Relaxed surfaces of LiNb8O10 (I41/amd)

Miller indices refer to the conventional cell with roughly a = 6.1 Å, c = 25.9 Å. A slab's termination, or an adsorbate's site, needn't be the most stable one. Unless it was free, the lattice is the bulk crystal's, which may come from another functional.

A (001) slab with Li2 beyond the crystal's formula (8 Li, 48 Nb and 60 O atoms), relaxed in r2SCAN:
116
Lattice="6.058 0 0 0 12.116 0 0 0 35.9552" pbc="T T F"
Li 1.619 1.372 9.307
O 5.915 3.042 9.339
Li 1.406 7.44 9.308
O 3.171 9.1 9.339
O 3.195 0.05 9.402
O 5.958 0.042 9.376
O 3.165 2.957 9.38
O 3.129 6.1 9.376
O 5.892 6.109 9.403
O 5.922 9.014 9.381
Nb 4.608 1.531 9.614
Nb 4.521 4.548 9.594
Nb 4.477 7.589 9.614
Nb 4.566 10.606 9.594
O 1.566 1.506 11.421
O 1.463 7.564 11.421
Nb 5.995 2.951 11.546
Nb 3.074 3.161 11.533
Nb 3.092 9.009 11.546
Nb 6.013 9.22 11.533
O 1.457 4.546 11.591
Nb 3.047 6.042 11.585
Nb 5.927 6.019 11.572
O 1.572 10.604 11.591
Nb 3.16 12.078 11.572
Nb 6.039 12.099 11.585
Nb 4.553 1.536 13.521
Nb 4.529 4.505 13.535
Nb 4.534 7.594 13.521
Nb 4.558 10.563 13.535
O 3.124 2.989 13.67
O 5.946 3.035 13.696
O 5.962 9.047 13.67
O 3.141 9.093 13.696
O 5.955 -0.001 13.776
O 5.889 6.047 13.823
O 3.132 6.057 13.776
O 3.198 12.105 13.824
Li 1.512 3.026 14.767
Li 1.517 9.083 14.767
O 4.568 1.381 15.757
O 4.516 4.662 15.77
O 4.519 7.439 15.756
O 4.571 10.72 15.77
O 1.554 1.406 15.864
O 1.478 4.644 15.87
O 1.475 7.464 15.865
O 1.551 10.702 15.87
Nb 2.97 6.056 16.01
Nb 0.059 12.114 16.01
Nb 6.052 6.053 16.061
Nb 3.035 12.111 16.061
Nb 4.599 1.471 17.949
Nb 4.488 7.529 17.949
Nb 1.459 1.471 18.001
O 0 3.043 17.978
O 3.029 3.014 17.977
Nb 1.57 4.587 18.006
Nb 4.489 4.587 17.954
Nb 1.569 7.529 18.001
O 0 9.073 17.977
O 3.029 9.102 17.978
Nb 1.459 10.645 18.006
Nb 4.598 10.645 17.954
Nb 3.023 0.005 19.894
Nb 5.999 0.002 19.945
Nb 0.006 6.063 19.894
Nb 3.088 6.06 19.945
O 4.507 1.414 20.085
O 4.583 4.652 20.091
O 4.58 7.472 20.085
O 4.504 10.71 20.091
O 1.487 1.396 20.185
O 1.539 4.677 20.199
O 1.542 7.454 20.185
O 1.49 10.735 20.199
Li 4.541 3.033 21.188
Li 4.546 9.09 21.188
O 2.86 0.011 22.132
O 0.169 6.069 22.132
O 0.103 0.001 22.179
O 2.926 6.059 22.179
O 2.917 3.023 22.259
O 0.096 3.069 22.285
O 0.112 9.081 22.259
O 2.934 9.127 22.285
Nb 1.5 1.553 22.42
Nb 1.524 4.522 22.434
Nb 1.529 7.611 22.42
Nb 1.505 10.58 22.434
Nb 0.019 0.017 24.37
Nb 2.898 0.038 24.383
O 4.486 1.512 24.364
Nb 0.045 2.896 24.422
Nb 2.966 3.107 24.409
Nb 0.131 6.097 24.383
Nb 3.011 6.074 24.37
O 4.601 7.57 24.364
Nb 2.984 8.955 24.423
Nb 0.063 9.165 24.409
O 4.595 4.552 24.535
O 4.492 10.61 24.534
Nb 1.581 4.527 26.341
Nb 1.45 10.585 26.341
Nb 1.492 1.51 26.361
Nb 1.537 7.568 26.361
O 2.887 3.016 26.616
O 0.136 3.102 26.574
Li 4.652 4.676 26.647
O 0.166 6.007 26.553
O 2.929 6.016 26.579
O 0.143 9.074 26.616
O 2.893 9.159 26.575
Li 4.439 10.744 26.648
O 0.1 12.074 26.579
O 2.863 12.066 26.554

A (001) slab (6 Li, 48 Nb and 60 O atoms), relaxed in r2SCAN:
114
Lattice="6.058 0 0 0 12.116 0 0 0 35.9552" pbc="T T F"
O 4.488 7.345 9.322
O 4.487 10.829 9.325
O 4.635 1.429 9.444
Li 0.005 3.031 9.357
O 4.636 4.629 9.442
O 1.548 7.348 9.37
O 1.547 10.826 9.372
O 1.414 1.42 9.466
O 1.414 4.637 9.465
Nb 3.02 0.1 9.6
Nb 3.019 5.957 9.599
Nb 6.042 6.173 9.584
Nb 6.042 12.001 9.587
O 6.043 3.029 11.476
Nb 1.533 7.518 11.549
Nb 4.58 7.528 11.52
O 0.023 9.088 11.549
O 3.052 9.086 11.54
Nb 4.573 10.646 11.523
Nb 1.563 1.45 11.599
Nb 4.445 1.468 11.569
Nb 1.568 4.608 11.599
Nb 4.451 4.59 11.568
Nb 1.525 10.656 11.552
O 3.01 3.029 11.658
Nb 3.076 6.066 13.533
Nb 6.048 6.113 13.516
Nb 3.06 12.11 13.54
Nb 6.034 12.064 13.512
O 4.577 1.396 13.688
O 4.591 4.664 13.685
O 4.549 7.486 13.681
O 4.536 10.691 13.682
O 1.493 1.368 13.786
O 1.512 4.693 13.788
O 1.547 7.457 13.779
O 1.527 10.721 13.786
Li 4.545 3.031 14.774
Li 4.555 9.09 14.783
O 0.146 6.088 15.743
O 0.122 12.092 15.746
O 2.897 0.017 15.757
O 2.921 6.046 15.759
O 0.094 3.05 15.859
O 2.909 3.017 15.856
O 0.123 9.075 15.864
O 2.943 9.109 15.873
Nb 1.49 1.545 16.023
Nb 1.51 4.523 16.026
Nb 1.544 7.605 16.032
Nb 1.522 10.576 16.042
Nb 0.018 0.07 17.945
O 4.493 1.517 17.973
Nb 0.022 2.976 18
Nb 2.957 3.085 18.004
O 4.543 4.543 17.978
Nb 0.072 6.002 17.951
Nb 3.007 6.111 17.955
O 4.594 7.57 17.982
Nb 3.011 9.017 18.01
Nb 0.067 9.132 18.005
O 4.543 10.601 17.978
Nb 2.962 12.071 17.95
Nb 1.485 1.482 19.923
Nb 1.519 4.564 19.929
Nb 1.539 7.542 19.933
Nb 1.507 10.627 19.913
O 2.906 0.012 20.091
O 2.935 6.037 20.096
O 0.12 6.07 20.099
O 0.086 12.094 20.082
O 0.108 3.041 20.196
O 2.883 2.999 20.212
O 0.132 9.07 20.198
O 2.907 9.111 20.21
Li 4.542 6.056 21.181
Li 4.532 12.113 21.173
O 1.482 1.63 22.177
O 1.517 4.394 22.167
O 1.536 7.718 22.169
O 1.502 10.482 22.169
O 4.538 1.601 22.274
O 4.496 4.423 22.27
O 4.51 7.691 22.268
O 4.551 10.512 22.273
Nb 3.039 2.974 22.439
Nb 6.011 3.02 22.423
Nb 3.053 9.139 22.443
Nb 6.027 9.093 22.415
O 0.019 6.057 24.297
O 3.006 -0.001 24.406
O 6.035 0.001 24.415
Nb 1.496 1.569 24.407
Nb 4.507 1.559 24.435
Nb 1.461 4.479 24.356
Nb 4.636 4.497 24.388
Nb 1.466 7.637 24.356
Nb 4.642 7.619 24.386
Nb 1.504 10.547 24.403
Nb 4.514 10.557 24.432
O 3.044 6.058 24.479
Nb 3.045 2.914 26.371
Nb 0.01 3.13 26.357
Nb 0.009 8.987 26.355
Nb 3.045 9.202 26.368
O 1.615 4.45 26.49
O 4.451 4.458 26.513
O 1.615 7.667 26.489
O 4.452 7.658 26.511
O 1.481 1.739 26.585
O 4.599 1.742 26.634
Li 3.024 6.056 26.598
O 1.482 10.377 26.583
O 4.599 10.374 26.63

A (001) slab with Li beyond the crystal's formula (3 Li, 16 Nb and 20 O atoms), relaxed in r2SCAN:
39
Lattice="6.058 0 0 0 6.058 0 0 0 27.598" pbc="T T F"
Li 0 4.543 7.759
O 1.685 1.514 8.368
O 4.373 1.514 8.368
O 1.671 4.543 8.365
O 4.387 4.543 8.365
Nb 3.029 0.025 8.622
Nb 3.029 3.004 8.622
Nb 1.558 1.514 10.556
Nb 4.5 1.514 10.556
O 0 3.035 10.568
Nb 1.584 4.543 10.605
Nb 4.474 4.543 10.605
O 0 6.052 10.568
Nb 3.029 0.031 12.55
Nb 3.029 2.998 12.55
O 1.622 1.514 12.709
O 4.436 1.514 12.709
O 1.651 4.543 12.799
O 4.407 4.543 12.799
Li 0 1.514 13.799
O 3.029 3.166 14.799
O 3.029 5.921 14.799
O 0 3.136 14.889
O 0 5.951 14.889
Nb 1.484 4.543 15.048
Nb 4.574 4.543 15.048
O 1.52 1.514 17.03
O 4.538 1.514 17.03
Nb 0 3.072 17.042
Nb 3.029 3.098 16.993
Nb 0 6.015 17.042
Nb 3.029 5.989 16.993
Nb 1.49 4.543 18.976
Nb 4.568 4.543 18.976
O 0 3.199 19.23
O 3.029 3.186 19.233
O 0 5.888 19.23
O 3.029 5.901 19.233
Li 3.029 1.514 19.839

A (001) slab with O2 beyond the crystal's formula (6 Li, 48 Nb and 62 O atoms), relaxed in r2SCAN:
116
Lattice="6.058 0 0 0 12.116 0 0 0 35.9552" pbc="T T F"
O 0.051 0.039 7.171
Nb 0.013 12.096 8.881
Li 0.017 3.086 9.377
O 1.462 4.613 9.445
O 4.644 4.61 9.41
O 1.597 7.332 9.442
O 4.498 7.331 9.406
O 4.709 1.371 9.52
O 4.657 10.836 9.51
O 1.36 1.368 9.562
Nb 3.052 5.894 9.625
Nb 0.017 6.12 9.606
O 1.408 10.836 9.559
Nb 3.037 0.045 9.684
O 0.004 3.043 11.465
Nb 4.661 7.512 11.542
O 0.031 9.082 11.542
Nb 4.438 10.613 11.536
Nb 1.619 1.498 11.606
Nb 4.444 1.5 11.574
Nb 1.529 4.622 11.627
Nb 4.532 4.613 11.594
Nb 1.49 7.492 11.57
O 3.052 9.052 11.613
Nb 1.637 10.613 11.569
O 3.033 3.043 11.699
Nb 0.002 12.102 13.433
Nb 3.076 12.104 13.53
Nb 3.08 6.044 13.565
Nb 6.052 6.091 13.559
O 4.584 1.398 13.675
O 4.575 4.665 13.74
O 4.534 7.478 13.687
O 1.523 10.72 13.748
O 4.585 10.696 13.651
O 1.516 1.378 13.764
O 1.524 4.688 13.826
O 1.558 7.447 13.797
Li 4.545 3.021 14.789
Li 4.568 9.094 14.786
O 2.896 0.01 15.74
O 0.133 12.1 15.705
O 2.925 6.039 15.778
O 0.145 6.083 15.774
O 2.913 3.01 15.858
O 0.1 3.05 15.859
O 0.128 9.062 15.865
O 2.948 9.108 15.873
Nb 1.491 1.536 16.019
Nb 1.553 7.606 16.047
Nb 1.517 10.574 16.016
Nb 1.516 4.518 16.058
Nb 0.018 0.04 17.935
Nb 2.95 12.044 17.944
O 4.488 1.505 17.961
Nb 0.015 2.945 17.991
Nb 2.967 3.072 17.997
O 4.543 4.543 17.978
Nb 0.062 6.015 17.958
Nb 3.014 6.142 17.964
O 4.599 7.582 17.994
Nb 3.011 9.047 18.02
Nb 0.079 9.159 18.011
O 4.543 10.601 17.978
Nb 1.476 1.481 19.908
Nb 1.513 4.569 19.897
Nb 1.538 7.551 19.936
Nb 1.512 10.629 19.939
O 2.901 0.025 20.09
O 2.929 6.037 20.096
O 0.116 6.077 20.097
O 0.081 12.095 20.083
O 0.104 3.048 20.178
O 2.884 3.004 20.181
O 0.133 9.077 20.215
O 2.896 9.103 20.25
Li 4.542 6.066 21.166
Li 4.519 12.109 21.17
O 1.505 4.399 22.13
O 1.471 1.64 22.158
O 4.512 4.422 22.215
O 1.513 7.709 22.192
O 1.506 10.483 22.207
O 4.553 1.609 22.269
O 4.503 7.689 22.28
O 4.502 10.507 22.304
Nb 3.035 2.996 22.396
Nb 6.007 3.043 22.39
Nb 6.011 9.099 22.425
Nb 3.027 9.101 22.522
O 6.035 0.035 24.342
Nb 1.5 4.465 24.329
O 6.054 6.044 24.256
Nb 1.41 7.589 24.349
O 2.998 0.005 24.413
Nb 1.539 1.595 24.385
Nb 4.426 1.574 24.414
Nb 4.555 4.474 24.361
Nb 4.643 7.587 24.382
Nb 1.392 10.59 24.386
Nb 4.649 10.59 24.42
O 3.025 6.044 24.491
Nb 3.012 2.967 26.35
Nb 6.035 3.193 26.331
Nb 6.05 9.042 26.271
O 1.669 7.719 26.393
O 4.378 7.716 26.435
O 1.621 10.367 26.396
O 4.43 10.367 26.445
O 1.432 1.755 26.513
O 4.589 1.756 26.549
O 1.567 4.474 26.51
O 4.443 4.477 26.546
Li 3.012 6.001 26.578
Nb 3.016 9.107 27.074
O 2.978 9.048 28.784

A (001) slab with H added as an adsorbate (1 H, 4 Li, 32 Nb and 40 O atoms), relaxed in r2SCAN with the first 39 atoms held:
77
Lattice="8.5673 0 0 0 8.5673 0 0 0 27.598" pbc="T T F"
Li 7.496 7.496 6.532
O 6.304 0.122 7.152
O 4.397 2.027 7.165
O 8.418 2.231 7.15
O 6.575 4.194 7.15
O 2.028 4.399 7.165
O 0.122 6.304 7.152
O 4.194 6.572 7.151
O 2.232 8.421 7.151
Nb 4.227 0.036 7.369
Nb 6.387 2.201 7.37
Nb 0.038 4.225 7.37
Nb 2.198 6.389 7.369
Nb 6.367 0.056 9.347
Nb 4.318 2.106 9.349
Nb 8.561 2.184 9.309
Nb 6.432 4.241 9.309
Nb 2.108 4.319 9.349
Nb 0.058 6.37 9.347
Nb 4.245 6.433 9.307
O 6.432 6.432 9.305
Nb 2.18 8.56 9.307
O 8.56 8.561 9.305
O 2.138 2.139 9.367
O 4.288 4.287 9.367
Nb 6.443 2.166 11.303
Nb 8.549 4.26 11.303
Nb 2.167 6.445 11.299
Nb 4.258 8.548 11.299
O 8.485 2.209 11.462
O 6.508 4.216 11.462
O 4.218 6.505 11.458
O 2.207 8.487 11.458
O 6.325 0.097 11.554
O 4.378 2.044 11.558
O 2.048 4.381 11.558
O 0.101 6.329 11.554
Li 1.065 1.071 12.549
Li 5.361 5.355 12.549
O 4.388 0.091 13.546
O 6.333 2.051 13.548
O 2.055 6.324 13.544
O 2.222 2.211 13.632
O 4.227 4.196 13.649
O 0.099 4.374 13.554
O 6.514 6.499 13.636
O 8.492 8.481 13.636
Nb 4.271 2.156 13.81
Nb 2.165 4.25 13.797
Nb 8.548 6.433 13.799
Nb 6.458 8.549 13.79
Nb 4.304 0.052 15.739
Nb 2.103 6.398 15.708
O 4.296 6.427 15.744
O 2.146 8.559 15.725
Nb 6.416 2.042 15.77
O 0.007 2.145 15.76
Nb 2.2 2.135 15.774
Nb 0.115 4.298 15.784
Nb 4.186 4.305 15.797
Nb 6.462 6.512 15.798
Nb 8.565 8.509 15.788
O 6.443 4.279 15.944
Nb 4.215 2.044 17.732
Nb 2.169 4.231 17.742
Nb 0.007 6.495 17.734
Nb 6.433 0.014 17.752
O 6.265 2.08 17.928
O 4.39 0.051 17.956
O 2.232 2.27 17.977
O 4.244 4.109 17.951
Li 6.395 4.229 18.005
O 0.134 4.473 17.986
O 2.18 6.417 17.955
O 6.581 6.49 17.966
O 8.425 8.462 18.007
H 2.826 7.026 18.349

A (001) slab with H added as an adsorbate (1 H, 4 Li, 32 Nb and 40 O atoms), relaxed in r2SCAN with the first 39 atoms held:
77
Lattice="8.5673 0 0 0 8.5673 0 0 0 27.598" pbc="T T F"
Li 7.496 7.496 6.532
O 6.304 0.122 7.152
O 4.397 2.027 7.165
O 8.418 2.231 7.15
O 6.575 4.194 7.15
O 2.028 4.399 7.165
O 0.122 6.304 7.152
O 4.194 6.572 7.151
O 2.232 8.421 7.151
Nb 4.227 0.036 7.369
Nb 6.387 2.201 7.37
Nb 0.038 4.225 7.37
Nb 2.198 6.389 7.369
Nb 6.367 0.056 9.347
Nb 4.318 2.106 9.349
Nb 8.561 2.184 9.309
Nb 6.432 4.241 9.309
Nb 2.108 4.319 9.349
Nb 0.058 6.37 9.347
Nb 4.245 6.433 9.307
O 6.432 6.432 9.305
Nb 2.18 8.56 9.307
O 8.56 8.561 9.305
O 2.138 2.139 9.367
O 4.288 4.287 9.367
Nb 6.443 2.166 11.303
Nb 8.549 4.26 11.303
Nb 2.167 6.445 11.299
Nb 4.258 8.548 11.299
O 8.485 2.209 11.462
O 6.508 4.216 11.462
O 4.218 6.505 11.458
O 2.207 8.487 11.458
O 6.325 0.097 11.554
O 4.378 2.044 11.558
O 2.048 4.381 11.558
O 0.101 6.329 11.554
Li 1.065 1.071 12.549
Li 5.361 5.355 12.549
O 4.373 0.097 13.548
O 6.336 2.046 13.546
O 0.094 4.385 13.539
O 2.043 6.33 13.545
O 2.22 2.225 13.636
O 4.206 4.196 13.63
O 6.508 6.498 13.634
O 8.481 8.51 13.651
Nb 4.273 2.161 13.795
Nb 2.158 4.262 13.781
Nb 8.542 6.455 13.79
Nb 6.44 8.548 13.809
O 4.275 6.424 15.732
O 2.152 0.001 15.759
Nb 4.34 0.012 15.754
Nb 6.327 2.13 15.774
Nb 2.245 2.152 15.81
H 2.14 4.288 15.756
Nb 4.235 4.277 15.793
O 6.427 4.288 15.756
Nb 0.027 4.369 15.778
Nb 2.109 6.396 15.761
Nb 6.417 6.487 15.783
Nb 0.02 8.462 15.804
O 0.004 2.14 15.929
Nb 4.294 2.14 17.761
Nb 2.212 4.347 17.764
Nb 8.566 6.435 17.753
Nb 6.335 8.471 17.753
O 4.371 0.128 17.948
O 6.376 1.976 17.906
O 0.146 4.357 17.929
O 2.006 6.333 17.947
O 8.398 8.527 17.933
Li 8.526 2.14 18.021
O 2.213 2.297 17.972
O 4.194 4.139 17.987
O 6.562 6.508 17.985

A (001) slab (4 Li, 32 Nb and 40 O atoms), relaxed in r2SCAN with the first 39 atoms held:
76
Lattice="8.5673 0 0 0 8.5673 0 0 0 27.598" pbc="T T F"
Li 7.496 7.496 6.532
O 6.304 0.122 7.152
O 4.397 2.027 7.165
O 8.418 2.231 7.15
O 6.575 4.194 7.15
O 2.028 4.399 7.165
O 0.122 6.304 7.152
O 4.194 6.572 7.151
O 2.232 8.421 7.151
Nb 4.227 0.036 7.369
Nb 6.387 2.201 7.37
Nb 0.038 4.225 7.37
Nb 2.198 6.389 7.369
Nb 6.367 0.056 9.347
Nb 4.318 2.106 9.349
Nb 8.561 2.184 9.309
Nb 6.432 4.241 9.309
Nb 2.108 4.319 9.349
Nb 0.058 6.37 9.347
Nb 4.245 6.433 9.307
O 6.432 6.432 9.305
Nb 2.18 8.56 9.307
O 8.56 8.561 9.305
O 2.138 2.139 9.367
O 4.288 4.287 9.367
Nb 6.443 2.166 11.303
Nb 8.549 4.26 11.303
Nb 2.167 6.445 11.299
Nb 4.258 8.548 11.299
O 8.485 2.209 11.462
O 6.508 4.216 11.462
O 4.218 6.505 11.458
O 2.207 8.487 11.458
O 6.325 0.097 11.554
O 4.378 2.044 11.558
O 2.048 4.381 11.558
O 0.101 6.329 11.554
Li 1.065 1.071 12.549
Li 5.361 5.355 12.549
O 4.376 0.098 13.541
O 6.325 2.057 13.546
O 0.091 4.379 13.546
O 2.047 6.329 13.54
O 2.218 2.223 13.626
O 6.509 6.489 13.647
O 8.485 8.489 13.623
O 4.222 4.202 13.651
Nb 4.259 2.16 13.805
Nb 2.161 4.263 13.797
Nb 8.55 6.449 13.799
Nb 6.444 8.55 13.791
O 2.139 0.001 15.722
Nb 4.299 0.053 15.746
O -0.001 2.144 15.733
Nb 2.087 6.409 15.746
O 4.274 6.435 15.735
Nb 2.189 2.148 15.777
Nb 6.417 2.051 15.765
Nb 0.09 4.294 15.764
Nb 4.182 4.307 15.8
Nb 6.406 6.529 15.797
Nb 8.555 8.522 15.774
O 6.419 4.291 15.926
Nb 6.42 0.012 17.729
Nb 2.128 4.287 17.729
Nb 4.175 2.056 17.753
Nb 0.085 6.533 17.753
O 4.41 0.099 17.946
O 6.253 2.101 17.885
O 4.23 4.12 17.916
O 0.04 4.456 17.888
O 2.041 6.298 17.946
O 6.589 6.479 17.917
O 2.219 2.284 17.984
Li 6.464 4.259 18.004
O 8.424 8.489 17.983

A (001) slab with S added as an adsorbate (4 Li, 32 Nb, 40 O and 1 S atoms), relaxed in r2SCAN with the first 39 atoms held:
77
Lattice="8.5673 0 0 0 8.5673 0 0 0 27.598" pbc="T T F"
Li 7.496 7.496 6.532
O 6.304 0.122 7.152
O 4.397 2.027 7.165
O 8.418 2.231 7.15
O 6.575 4.194 7.15
O 2.028 4.399 7.165
O 0.122 6.304 7.152
O 4.194 6.572 7.151
O 2.232 8.421 7.151
Nb 4.227 0.036 7.369
Nb 6.387 2.201 7.37
Nb 0.038 4.225 7.37
Nb 2.198 6.389 7.369
Nb 6.367 0.056 9.347
Nb 4.318 2.106 9.349
Nb 8.561 2.184 9.309
Nb 6.432 4.241 9.309
Nb 2.108 4.319 9.349
Nb 0.058 6.37 9.347
Nb 4.245 6.433 9.307
O 6.432 6.432 9.305
Nb 2.18 8.56 9.307
O 8.56 8.561 9.305
O 2.138 2.139 9.367
O 4.288 4.287 9.367
Nb 6.443 2.166 11.303
Nb 8.549 4.26 11.303
Nb 2.167 6.445 11.299
Nb 4.258 8.548 11.299
O 8.485 2.209 11.462
O 6.508 4.216 11.462
O 4.218 6.505 11.458
O 2.207 8.487 11.458
O 6.325 0.097 11.554
O 4.378 2.044 11.558
O 2.048 4.381 11.558
O 0.101 6.329 11.554
Li 1.065 1.071 12.549
Li 5.361 5.355 12.549
O 4.374 0.105 13.538
O 6.34 2.047 13.539
O 0.087 4.387 13.558
O 2.053 6.329 13.552
O 6.504 6.512 13.613
O 8.471 8.523 13.631
O 2.209 2.23 13.666
O 4.183 4.224 13.652
Nb 4.274 2.169 13.787
Nb 8.543 6.47 13.773
Nb 6.429 8.543 13.784
Nb 2.135 4.269 13.884
O 2.166 0.02 15.664
Nb 4.374 0.023 15.75
O 6.447 4.297 15.657
Nb 8.532 4.411 15.748
Nb 2.068 6.485 15.718
Nb 2.277 2.091 15.787
Nb 6.35 2.116 15.75
Nb 4.364 4.201 15.755
O 4.282 6.425 15.757
Nb 6.439 6.519 15.777
Nb 0.006 8.48 15.777
O 0.012 2.153 15.928
Nb 4.352 2.162 17.701
O 2.116 6.214 17.741
Nb 0.035 6.48 17.693
O 2.193 2.415 17.808
O 4.084 4.247 17.784
O 0.279 4.327 17.764
Nb 6.341 8.462 17.768
O 6.405 1.983 17.893
O 8.419 8.539 17.916
O 4.391 0.164 17.955
Li 8.525 2.118 17.986
O 6.61 6.518 17.993
Nb 2.205 4.345 18.423
S 2.137 4.342 20.596

A (001) slab with CO added as an adsorbate (1 C, 4 Li, 32 Nb and 41 O atoms), relaxed in r2SCAN with the first 39 atoms held:
78
Lattice="8.5673 0 0 0 8.5673 0 0 0 27.598" pbc="T T F"
Li 7.496 7.496 6.532
O 6.304 0.122 7.152
O 4.397 2.027 7.165
O 8.418 2.231 7.15
O 6.575 4.194 7.15
O 2.028 4.399 7.165
O 0.122 6.304 7.152
O 4.194 6.572 7.151
O 2.232 8.421 7.151
Nb 4.227 0.036 7.369
Nb 6.387 2.201 7.37
Nb 0.038 4.225 7.37
Nb 2.198 6.389 7.369
Nb 6.367 0.056 9.347
Nb 4.318 2.106 9.349
Nb 8.561 2.184 9.309
Nb 6.432 4.241 9.309
Nb 2.108 4.319 9.349
Nb 0.058 6.37 9.347
Nb 4.245 6.433 9.307
O 6.432 6.432 9.305
Nb 2.18 8.56 9.307
O 8.56 8.561 9.305
O 2.138 2.139 9.367
O 4.288 4.287 9.367
Nb 6.443 2.166 11.303
Nb 8.549 4.26 11.303
Nb 2.167 6.445 11.299
Nb 4.258 8.548 11.299
O 8.485 2.209 11.462
O 6.508 4.216 11.462
O 4.218 6.505 11.458
O 2.207 8.487 11.458
O 6.325 0.097 11.554
O 4.378 2.044 11.558
O 2.048 4.381 11.558
O 0.101 6.329 11.554
Li 1.065 1.071 12.549
Li 5.361 5.355 12.549
O 4.374 0.093 13.539
O 6.33 2.055 13.543
O 0.091 4.375 13.547
O 2.044 6.324 13.535
O 2.227 2.228 13.62
O 6.51 6.483 13.64
O 8.494 8.488 13.621
O 4.221 4.2 13.657
Nb 4.262 2.157 13.811
Nb 2.161 4.262 13.805
Nb 8.551 6.446 13.797
Nb 6.447 8.545 13.784
Nb 4.32 0.015 15.735
O 0.019 2.154 15.732
O 4.259 6.415 15.734
O 2.143 8.565 15.73
Nb 6.435 2.043 15.759
Nb 2.237 2.137 15.785
Nb 0.091 4.292 15.775
Nb 4.175 4.297 15.815
Nb 2.049 6.417 15.753
Nb 6.396 6.524 15.785
Nb 8.544 8.549 15.764
O 6.418 4.282 15.913
Nb 6.424 0.004 17.716
Nb 4.17 2.027 17.764
Nb 2.131 4.284 17.777
Nb 0.085 6.537 17.758
O 4.41 0.076 17.937
O 6.262 2.088 17.866
O 4.296 4.09 17.885
O 8.554 4.469 17.854
O 2.037 6.333 17.925
O 6.582 6.474 17.9
O 2.231 2.239 17.977
Li 6.432 4.266 17.996
O 8.431 8.49 17.972
C 2.13 4.296 20.036
O 2.133 4.3 21.171

A (001) slab with CO added as an adsorbate (1 C, 4 Li, 32 Nb and 41 O atoms), relaxed in r2SCAN with the first 39 atoms held:
78
Lattice="8.5673 0 0 0 8.5673 0 0 0 27.598" pbc="T T F"
Li 7.496 7.496 6.532
O 6.304 0.122 7.152
O 4.397 2.027 7.165
O 8.418 2.231 7.15
O 6.575 4.194 7.15
O 2.028 4.399 7.165
O 0.122 6.304 7.152
O 4.194 6.572 7.151
O 2.232 8.421 7.151
Nb 4.227 0.036 7.369
Nb 6.387 2.201 7.37
Nb 0.038 4.225 7.37
Nb 2.198 6.389 7.369
Nb 6.367 0.056 9.347
Nb 4.318 2.106 9.349
Nb 8.561 2.184 9.309
Nb 6.432 4.241 9.309
Nb 2.108 4.319 9.349
Nb 0.058 6.37 9.347
Nb 4.245 6.433 9.307
O 6.432 6.432 9.305
Nb 2.18 8.56 9.307
O 8.56 8.561 9.305
O 2.138 2.139 9.367
O 4.288 4.287 9.367
Nb 6.443 2.166 11.303
Nb 8.549 4.26 11.303
Nb 2.167 6.445 11.299
Nb 4.258 8.548 11.299
O 8.485 2.209 11.462
O 6.508 4.216 11.462
O 4.218 6.505 11.458
O 2.207 8.487 11.458
O 6.325 0.097 11.554
O 4.378 2.044 11.558
O 2.048 4.381 11.558
O 0.101 6.329 11.554
Li 1.065 1.071 12.549
Li 5.361 5.355 12.549
O 4.377 0.095 13.541
O 6.326 2.053 13.545
O 0.094 4.377 13.545
O 2.05 6.328 13.54
O 2.22 2.223 13.624
O 6.511 6.486 13.649
O 8.485 8.488 13.623
O 4.225 4.199 13.651
Nb 4.26 2.158 13.804
Nb 2.165 4.263 13.797
Nb 8.552 6.447 13.799
Nb 6.445 8.546 13.792
Nb 4.303 0.05 15.747
O -0.001 2.141 15.731
Nb 2.091 6.406 15.747
O 4.278 6.431 15.74
O 2.143 8.566 15.721
Nb 2.188 2.148 15.776
Nb 6.414 2.055 15.761
Nb 0.089 4.293 15.761
Nb 4.191 4.299 15.803
Nb 6.409 6.521 15.801
Nb 8.56 8.518 15.773
O 6.426 4.285 15.923
Nb 6.425 0.014 17.728
Nb 2.127 4.284 17.728
Nb 0.083 6.53 17.749
Nb 4.179 2.059 17.75
O 4.414 0.1 17.944
O 6.259 2.099 17.887
O 4.211 4.119 17.922
O 0.044 4.449 17.889
O 2.042 6.295 17.943
O 6.59 6.499 17.922
O 2.22 2.279 17.978
O 8.43 8.489 17.976
Li 6.566 4.144 18.107
C 5.892 4.821 20.212
O 5.337 5.38 21.017
